Relaxed surfaces of CoIr3 (I4/mmm)

Miller indices refer to the conventional cell with roughly a = 3.8 Å, c = 7.5 Å. A slab's termination, or an adsorbate's site, needn't be the most stable one. Unless it was free, the lattice is the bulk crystal's, which may come from another functional.

A (112) slab (5 Co and 15 Ir atoms, net moment 13.7 μB), relaxed in r2SCAN:
20
Lattice="4.6127 0 0 0 5.38 0 0 0 23.0609" pbc="T T F"
Co 4.581 0 7.171
Ir 2.308 1.342 7.215
Ir 4.566 2.69 7.238
Ir 2.308 4.038 7.215
Ir 0.73 1.338 9.343
Co 3.033 2.69 9.329
Ir 0.73 4.042 9.343
Ir 3.043 0 9.356
Co 1.475 0 11.53
Ir 3.782 1.341 11.53
Ir 1.475 2.69 11.53
Ir 3.782 4.039 11.53
Ir 4.521 0 13.705
Ir 2.22 1.338 13.718
Co 4.53 2.69 13.732
Ir 2.22 4.042 13.718
Ir 0.643 1.342 15.846
Ir 2.997 2.69 15.822
Ir 0.643 4.038 15.846
Co 2.982 0 15.89

A (213) slab (16 Co and 48 Ir atoms, net moment 45.1 μB), relaxed in r2SCAN:
64
Lattice="4.6127 0 0 -1.4753 16.7212 0 0 0 25.5694" pbc="T T F"
Co 4.581 0.125 7.343
Ir 2.283 1.38 7.641
Ir -0.752 9.774 7.674
Ir -0.054 2.621 7.963
Ir 1.521 10.975 7.969
Ir 2.304 3.916 8.288
Ir -0.742 12.293 8.284
Co -0.037 5.21 8.596
Co 1.532 13.549 8.574
Ir -0.754 14.829 8.891
Ir 2.301 6.455 8.97
Ir 1.526 16.118 9.222
Ir -0.055 7.766 9.262
Ir 0.747 0.72 9.647
Ir 2.274 9.044 9.568
Co 3.032 2.034 9.981
Co 0.005 10.381 9.985
Ir 2.306 11.706 10.343
Ir 0.727 3.352 10.356
Ir 3.043 4.63 10.704
Ir 0 12.992 10.7
Ir 0.733 5.936 11.048
Ir 2.307 14.296 11.008
Co 3.051 7.237 11.37
Co 0 15.597 11.369
Ir 3.776 0.156 11.716
Ir 0.742 8.52 11.719
Ir 1.47 1.456 12.097
Ir 3.042 9.807 12.064
Ir 3.773 2.751 12.446
Ir 0.744 11.114 12.433
Co 1.475 4.054 12.797
Co 3.044 12.408 12.773
Ir 3.775 5.348 13.136
Ir 0.746 13.711 13.123
Ir 1.477 6.655 13.505
Ir 3.049 15.006 13.473
Ir 3.777 7.942 13.85
Ir 0.744 16.306 13.854
Co 4.52 0.865 14.2
Co 1.469 9.225 14.199
Ir -0.827 10.526 14.522
Ir 2.212 2.166 14.562
Ir -0.093 3.47 14.869
Ir 1.476 11.832 14.865
Ir 2.214 4.756 15.226
Ir -0.821 13.11 15.214
Co -0.098 6.081 15.585
Co 1.487 14.428 15.589
Ir -0.841 15.742 15.922
Ir 2.245 7.418 16.002
Ir 2.993 0.344 16.347
Ir -0.039 8.696 16.308
Ir 2.218 10.007 16.599
Ir 0.661 1.633 16.679
Co 2.987 2.913 16.995
Co -0.056 11.252 16.974
Ir 0.649 4.169 17.286
Ir 2.216 12.546 17.281
Ir 2.998 5.487 17.6
Ir -0.04 13.841 17.607
Ir 0.658 6.688 17.896
Ir 2.236 15.082 17.929
Co -0.061 16.337 18.226

A (213) slab (8 Co and 24 Ir atoms, net moment 22.6 μB), relaxed in r2SCAN with the first 12 atoms held:
32
Lattice="4.6127 0 0 1.5687 8.3606 0 0 0 25.2178" pbc="T T F"
Ir 5.35 5.92 10.675
Co 3.044 7.218 11.027
Ir 3.782 0.156 11.379
Ir 1.475 1.454 11.73
Ir 3.782 2.752 12.082
Co 1.475 4.051 12.433
Ir 3.782 5.349 12.785
Ir 1.475 6.647 13.136
Ir 3.782 7.945 13.488
Co 4.519 0.883 13.839
Ir 2.213 2.181 14.191
Ir 4.519 3.48 14.542
Ir 2.294 1.409 7.329
Ir 4.566 2.617 7.631
Ir 2.306 3.928 7.939
Co 4.577 5.195 8.236
Ir 2.301 6.45 8.612
Ir 4.556 7.766 8.923
Ir 0.708 0.68 9.225
Co 3.046 2.014 9.641
Ir 0.736 3.339 10.003
Ir 3.045 4.628 10.355
Ir 2.221 4.756 14.884
Co 4.526 6.082 15.249
Ir 2.203 7.399 15.574
Ir 2.988 0.358 15.997
Ir 0.661 1.641 16.316
Co 2.98 2.911 16.648
Ir 5.258 4.197 16.948
Ir 3.003 5.503 17.27
Ir 5.28 6.738 17.583
Co 2.986 7.996 17.879

A (101) slab (8 Co and 24 Ir atoms, net moment 22.8 μB), relaxed in r2SCAN:
32
Lattice="4.6127 0 0 -1.4753 6.9315 0 0 0 27.8888" pbc="T T F"
Co 4.58 0.026 7.376
Ir 2.287 1.017 8.12
Ir -0.721 4.537 8.165
Ir -0.031 2.105 8.827
Ir 1.569 5.558 8.842
Ir 2.288 3.138 9.667
Ir -0.72 6.594 9.759
Co 3.06 0.709 10.538
Co 0.016 4.159 10.565
Ir 0.743 1.758 11.4
Ir 2.302 5.214 11.405
Ir 3.046 2.798 12.235
Ir 0.004 6.261 12.266
Ir 3.778 0.375 13.087
Ir 0.742 3.843 13.112
Co 1.472 1.421 13.939
Co 3.047 4.885 13.95
Ir 3.778 2.463 14.777
Ir 0.741 5.931 14.802
Ir 4.516 0.045 15.623
Ir 1.473 3.508 15.654
Ir 2.217 1.092 16.484
Ir -0.836 4.548 16.488
Co -0.11 2.147 17.324
Co 1.459 5.597 17.351
Ir -0.849 6.644 18.129
Ir 2.231 3.168 18.222
Ir 2.95 0.748 19.047
Ir -0.062 4.201 19.062
Ir 0.627 1.769 19.724
Ir 2.232 5.289 19.769
Co -0.061 6.28 20.513

A (314) slab (11 Co and 33 Ir atoms, net moment 31.7 μB), relaxed in r2SCAN:
44
Lattice="4.6127 0 0 -1.4753 11.6137 0 0 0 25.4552" pbc="T T F"
Ir 2.292 1.338 7.34
Ir -0.056 2.497 7.782
Co 1.537 8.381 7.85
Ir 2.289 3.763 8.254
Ir -0.766 9.565 8.286
Co -0.04 4.973 8.699
Ir 1.523 10.801 8.675
Ir 0.704 0.409 9.162
Ir 2.284 6.213 9.152
Ir -0.041 7.455 9.634
Co 3.038 1.677 9.711
Ir 0.734 2.931 10.229
Ir 2.307 8.721 10.219
Ir 3.04 4.17 10.733
Co 0.013 9.98 10.709
Ir 0.74 5.427 11.205
Ir 2.315 11.227 11.222
Ir 1.474 0.843 11.722
Co 3.049 6.661 11.711
Ir 3.783 2.092 12.237
Ir 0.736 7.899 12.2
Co 1.475 3.34 12.728
Ir 3.044 9.147 12.728
Ir 3.78 4.588 13.218
Ir 0.739 10.394 13.255
Co 4.514 0.018 13.745
Ir 1.477 5.837 13.733
Ir -0.84 7.067 14.233
Ir 2.21 1.253 14.25
Ir -0.09 2.509 14.722
Co 1.462 8.313 14.746
Ir 2.217 3.748 15.226
Ir -0.832 9.572 15.236
Co -0.088 5.003 15.745
Ir 1.517 10.838 15.821
Ir 0.667 0.467 16.304
Ir 2.247 6.271 16.293
Co 2.991 1.706 16.756
Ir -0.047 7.492 16.78
Ir 0.662 2.917 17.201
Ir 2.241 8.728 17.169
Co -0.062 9.913 17.605
Ir 3.006 4.182 17.674
Ir 0.658 5.342 18.115

A (100) slab (6 Co and 18 Ir atoms, net moment 16.9 μB), relaxed in r2SCAN:
24
Lattice="3.8042 0 0 0 7.4943 0 0 0 23.8306" pbc="T T F"
Co 0 0 7.187
Ir 1.902 1.93 7.236
Ir 1.902 5.565 7.236
Ir 0 3.747 7.275
Ir 1.902 0 9.042
Co 1.902 3.747 9.044
Ir 0 1.866 9.056
Ir 0 5.628 9.056
Co 0 0 10.961
Ir 1.902 1.867 10.971
Ir 0 3.747 10.971
Ir 1.902 5.628 10.971
Ir 1.902 0 12.86
Ir 0 1.88 12.859
Co 1.902 3.747 12.87
Ir 0 5.614 12.859
Co 0 0 14.787
Ir 1.902 1.881 14.775
Ir 0 3.747 14.789
Ir 1.902 5.613 14.775
Ir 1.902 0 16.555
Ir 0 1.817 16.594
Co 1.902 3.747 16.643
Ir 0 5.677 16.594

A (312) slab (10 Co and 30 Ir atoms, net moment 27.9 μB), relaxed in r2SCAN:
40
Lattice="4.6127 0 0 -1.6622 10.2639 0 0 0 24.6288" pbc="T T F"
Ir 0.731 2.6 7.336
Ir 2.102 7.676 7.315
Co 2.924 10.261 7.316
Ir 1.401 5.153 7.362
Co -0.184 7.017 8.124
Ir 3.745 4.437 8.22
Ir 3.033 1.835 8.288
Ir 0.647 9.563 8.273
Ir 0.75 1.127 9.483
Co 1.49 3.717 9.484
Ir 2.231 6.295 9.492
Ir 2.973 8.834 9.485
Co 3.041 0.442 10.572
Ir 3.762 3.017 10.566
Ir -0.096 5.576 10.601
Ir 0.644 8.15 10.6
Ir 1.471 2.309 11.747
Ir 2.218 4.88 11.76
Co 2.947 7.444 11.764
Ir -0.919 10.001 11.766
Ir 3.776 1.615 12.863
Co -0.09 4.173 12.865
Ir 0.639 6.737 12.869
Ir 1.386 9.308 12.882
Ir 2.213 3.467 14.029
Ir 2.953 6.041 14.028
Co 1.478 0.911 14.057
Ir -0.904 8.6 14.063
Ir 3.769 0.226 15.146
Ir -0.116 2.783 15.144
Ir 0.626 5.322 15.137
Co 1.367 7.899 15.145
Ir -0.176 9.782 16.341
Ir 2.21 2.054 16.356
Ir -0.888 7.18 16.409
Co 3.042 4.6 16.505
Co -0.067 1.355 17.313
Ir 0.755 3.941 17.314
Ir 1.456 6.464 17.267
Ir 2.126 9.016 17.293

A (110) slab (8 Co and 24 Ir atoms, net moment 20.5 μB), relaxed in r2SCAN:
32
Lattice="5.38 0 0 0 7.4943 0 0 0 25.08" pbc="T T F"
Ir 1.345 1.874 7.348
Ir 4.035 1.874 7.348
Co 0 0.027 8.538
Co 2.69 3.72 8.538
Ir 2.69 0.022 8.612
Ir 0 3.726 8.612
Ir 1.345 5.621 9.745
Ir 4.035 5.621 9.745
Ir 1.345 1.874 9.916
Ir 4.035 1.874 9.916
Co 0 3.755 11.215
Ir 2.69 3.759 11.22
Ir 0 7.483 11.22
Co 2.69 7.487 11.215
Ir 1.345 5.621 12.506
Ir 4.035 5.621 12.506
Ir 1.345 1.874 12.574
Ir 4.035 1.874 12.574
Co 0 0.008 13.865
Ir 2.69 0.012 13.86
Ir 0 3.735 13.86
Co 2.69 3.739 13.865
Ir 1.345 5.621 15.164
Ir 4.035 5.621 15.164
Ir 1.345 1.874 15.335
Ir 4.035 1.874 15.335
Co 0 3.774 16.542
Ir 2.69 3.769 16.468
Ir 0 7.473 16.468
Co 2.69 7.467 16.542
Ir 1.345 5.621 17.732
Ir 4.035 5.621 17.732

A (215) slab (10 Co and 30 Ir atoms, net moment 27.7 μB), relaxed in r2SCAN with the first 16 atoms held:
40
Lattice="7.0867 0 0 -1.9813 6.8041 0 0 0 25.2854" pbc="T T F"
Ir -1.562 6.489 10.534
Ir -0.061 4.3 10.815
Ir 1.44 2.11 11.096
Co 0.96 6.724 11.377
Ir 2.461 4.534 11.659
Ir 3.963 2.344 11.94
Ir 5.464 0.154 12.221
Co 4.984 4.768 12.502
Ir -0.602 2.579 12.783
Ir 0.899 0.389 13.064
Ir 0.419 5.003 13.346
Co 1.921 2.813 13.627
Ir 3.422 0.623 13.908
Ir 2.942 5.237 14.189
Ir 4.443 3.047 14.47
Co 5.944 0.857 14.751
Ir 2.606 5.564 7.303
Ir 4.012 3.465 7.576
Ir 5.487 1.175 7.801
Co 5.035 5.81 8.049
Ir -0.586 3.559 8.332
Ir 0.869 1.403 8.615
Ir 0.457 5.993 8.814
Co 1.919 3.828 9.054
Ir 3.408 1.634 9.346
Ir 2.955 6.274 9.728
Ir 4.487 4.067 10.001
Co 5.989 1.866 10.242
Ir 5.473 5.463 15.009
Ir -0.094 3.278 15.274
Ir 1.413 1.084 15.586
Co 0.985 5.735 15.994
Ir 2.434 3.552 16.232
Ir 3.959 1.325 16.449
Ir 3.482 5.985 16.676
Co 4.933 3.734 16.974
Ir 6.437 1.574 17.22
Ir -1.081 6.13 17.458
Ir 0.268 3.986 17.705
Co 1.803 1.78 17.956

A (111) slab (18 Co and 54 Ir atoms, net moment 49.3 μB), relaxed in r2SCAN:
72
Lattice="5.38 0 0 0 15.9249 0 0 0 25.7133" pbc="T T F"
Ir 1.347 2.107 7.287
Ir 4.033 2.107 7.287
Co 0 15.888 7.814
Co 2.69 7.879 7.915
Ir 2.69 15.875 7.919
Ir 0 7.864 7.982
Ir 1.36 5.756 8.501
Ir 4.02 5.756 8.501
Ir 1.344 13.72 8.477
Ir 4.036 13.72 8.477
Co 2.69 3.571 8.948
Ir 0 3.523 9.045
Co 0 11.5 9.074
Ir 2.69 11.492 9.133
Ir 1.352 9.326 9.596
Ir 4.028 9.326 9.596
Ir 1.341 1.299 9.723
Ir 4.039 1.299 9.723
Co 2.69 14.985 10.344
Co 0 7.03 10.35
Ir 2.69 7.042 10.363
Ir 0 15.015 10.35
Ir 1.336 12.789 10.949
Ir 4.044 12.789 10.949
Ir 1.343 4.802 10.993
Ir 4.037 4.802 10.993
Co 0 2.597 11.572
Ir 2.69 2.598 11.596
Ir 0 10.568 11.592
Co 2.69 10.56 11.582
Ir 1.343 0.392 12.235
Ir 4.037 0.392 12.235
Ir 1.348 8.369 12.206
Ir 4.032 8.369 12.206
Ir 0 6.145 12.857
Co 2.69 6.145 12.857
Co 0 14.107 12.857
Ir 2.69 14.107 12.857
Ir 1.348 3.921 13.507
Ir 4.032 3.921 13.507
Ir 1.343 11.898 13.478
Ir 4.037 11.898 13.478
Ir 0 1.722 14.121
Co 2.69 1.73 14.132
Co 0 9.693 14.141
Ir 2.69 9.692 14.117
Ir 1.343 7.488 14.721
Ir 4.037 7.488 14.721
Ir 1.336 15.426 14.765
Ir 4.044 15.426 14.765
Ir 2.69 5.248 15.35
Co 0 5.259 15.363
Ir 0 13.2 15.363
Co 2.69 13.23 15.369
Ir 1.341 10.991 15.991
Ir 4.039 10.991 15.991
Ir 1.352 2.963 16.117
Ir 4.028 2.963 16.117
Co 0 0.789 16.639
Ir 2.69 0.798 16.58
Ir 0 8.767 16.668
Co 2.69 8.719 16.765
Ir 1.36 6.534 17.213
Ir 4.02 6.534 17.213
Ir 1.344 14.494 17.236
Ir 4.036 14.494 17.236
Ir 0 4.426 17.732
Co 2.69 4.411 17.798
Ir 2.69 12.34 17.794
Co 0 12.327 17.899
Ir 1.347 10.183 18.426
Ir 4.033 10.183 18.426

A (001) slab (3 Co and 9 Ir atoms, net moment 8.3 μB), relaxed in r2SCAN with the first 4 atoms held:
12
Lattice="3.8042 0 0 0 3.8042 0 0 0 23.6879" pbc="T T F"
Ir 1.902 0 10.907
Ir 0 1.902 10.907
Ir 0 0 12.781
Co 1.902 1.902 12.781
Ir 1.902 0 7.216
Ir 0 1.902 7.216
Co 0 0 8.955
Ir 1.902 1.902 9.029
Ir 1.902 0 14.661
Ir 0 1.902 14.661
Co 0 0 16.529
Ir 1.902 1.902 16.454

A (301) slab (18 Co and 54 Ir atoms, net moment 51.2 μB), relaxed in r2SCAN:
72
Lattice="7.6085 0 0 -1.9021 11.4012 0 0 0 25.5727" pbc="T T F"
Co 0 0.047 7.356
Ir 1.871 1.902 7.612
Ir 5.738 1.902 7.613
Ir 0.002 3.667 7.93
Ir 3.803 3.653 7.906
Ir 1.893 5.472 8.171
Ir 5.716 5.468 8.174
Co 3.803 7.39 8.448
Co 0.003 7.385 8.453
Ir 1.903 9.284 8.799
Ir 5.706 9.264 8.764
Ir 0 11.069 9.001
Ir 3.804 11.07 9.001
Ir 3.804 1.495 9.328
Ir 0.001 1.542 9.419
Co 1.909 3.389 9.668
Co 5.7 3.388 9.668
Ir 0.003 5.25 9.988
Ir 3.802 5.245 9.967
Ir 1.905 7.091 10.261
Ir 5.704 7.077 10.268
Ir -0.002 8.936 10.574
Ir 3.807 8.938 10.576
Co 1.903 10.777 10.904
Co 5.706 10.763 10.878
Ir 1.908 1.194 11.229
Ir 5.701 1.197 11.228
Ir 3.8 3.05 11.539
Ir 0.004 3.063 11.568
Ir 1.904 4.916 11.867
Ir 5.704 4.894 11.857
Co -0.001 6.763 12.173
Co 3.805 6.761 12.166
Ir 1.902 8.608 12.467
Ir 5.706 8.605 12.467
Ir -0.001 10.448 12.786
Ir 3.805 10.45 12.786
Ir 0 0.893 13.106
Ir 3.804 0.889 13.106
Co 1.901 2.737 13.407
Co 5.707 2.735 13.4
Ir 0.002 4.603 13.716
Ir 3.802 4.581 13.706
Ir 1.906 6.447 14.034
Ir 5.702 6.434 14.005
Ir 0.005 8.3 14.345
Ir 3.798 8.303 14.344
Co 1.902 10.121 14.668
Co 5.707 10.135 14.695
Ir 1.899 0.559 14.996
Ir 5.709 0.561 14.999
Ir 0.002 2.42 15.305
Ir 3.801 2.406 15.311
Ir 5.704 4.247 15.584
Ir 1.904 4.252 15.606
Co 0.006 6.109 15.904
Co 3.797 6.108 15.904
Ir 1.902 8.002 16.244
Ir 5.705 7.956 16.154
Ir 0 9.828 16.572
Ir 3.805 9.83 16.572
Ir 0 0.234 16.808
Ir 3.803 0.213 16.773
Co 1.903 2.107 17.124
Co 5.704 2.112 17.119
Ir -0.01 4.029 17.399
Ir 3.814 4.025 17.402
Ir 5.705 5.83 17.642
Ir 1.904 5.845 17.667
Ir -0.031 7.595 17.96
Ir 3.835 7.596 17.961
Co 5.707 9.451 18.217

A (111) slab (9 Co and 27 Ir atoms, net moment 24.3 μB), relaxed in r2SCAN with the first 16 atoms held:
36
Lattice="5.38 0 0 -2.69 7.9624 0 0 0 25.0803" pbc="T T F"
Co 0 7.054 10.325
Ir 2.69 7.054 10.325
Ir -1.345 4.836 10.958
Ir 1.345 4.836 10.958
Co 0 2.618 11.591
Ir 2.69 2.618 11.591
Ir 1.345 0.4 12.224
Ir 4.035 0.4 12.224
Ir 0 6.145 12.857
Co 2.69 6.145 12.857
Ir 1.345 3.927 13.49
Ir 4.035 3.927 13.49
Ir 0 1.709 14.123
Co 2.69 1.709 14.123
Ir -1.345 7.454 14.756
Ir 1.345 7.454 14.756
Ir 1.345 2.133 7.277
Ir 4.035 2.133 7.277
Co 2.69 7.95 7.81
Ir 0 7.944 7.905
Ir -1.345 5.785 8.466
Ir 1.345 5.785 8.466
Co 2.69 3.58 8.947
Ir 0 3.554 9.029
Ir 1.336 1.322 9.715
Ir 4.044 1.322 9.715
Co 0 5.237 15.369
Ir 2.69 5.226 15.351
Ir 1.351 2.961 16.096
Ir 4.029 2.961 16.096
Ir 2.69 0.799 16.575
Co 0 0.773 16.67
Ir -1.36 6.524 17.224
Ir 1.36 6.524 17.224
Ir 0 4.41 17.737
Co 2.69 4.393 17.807
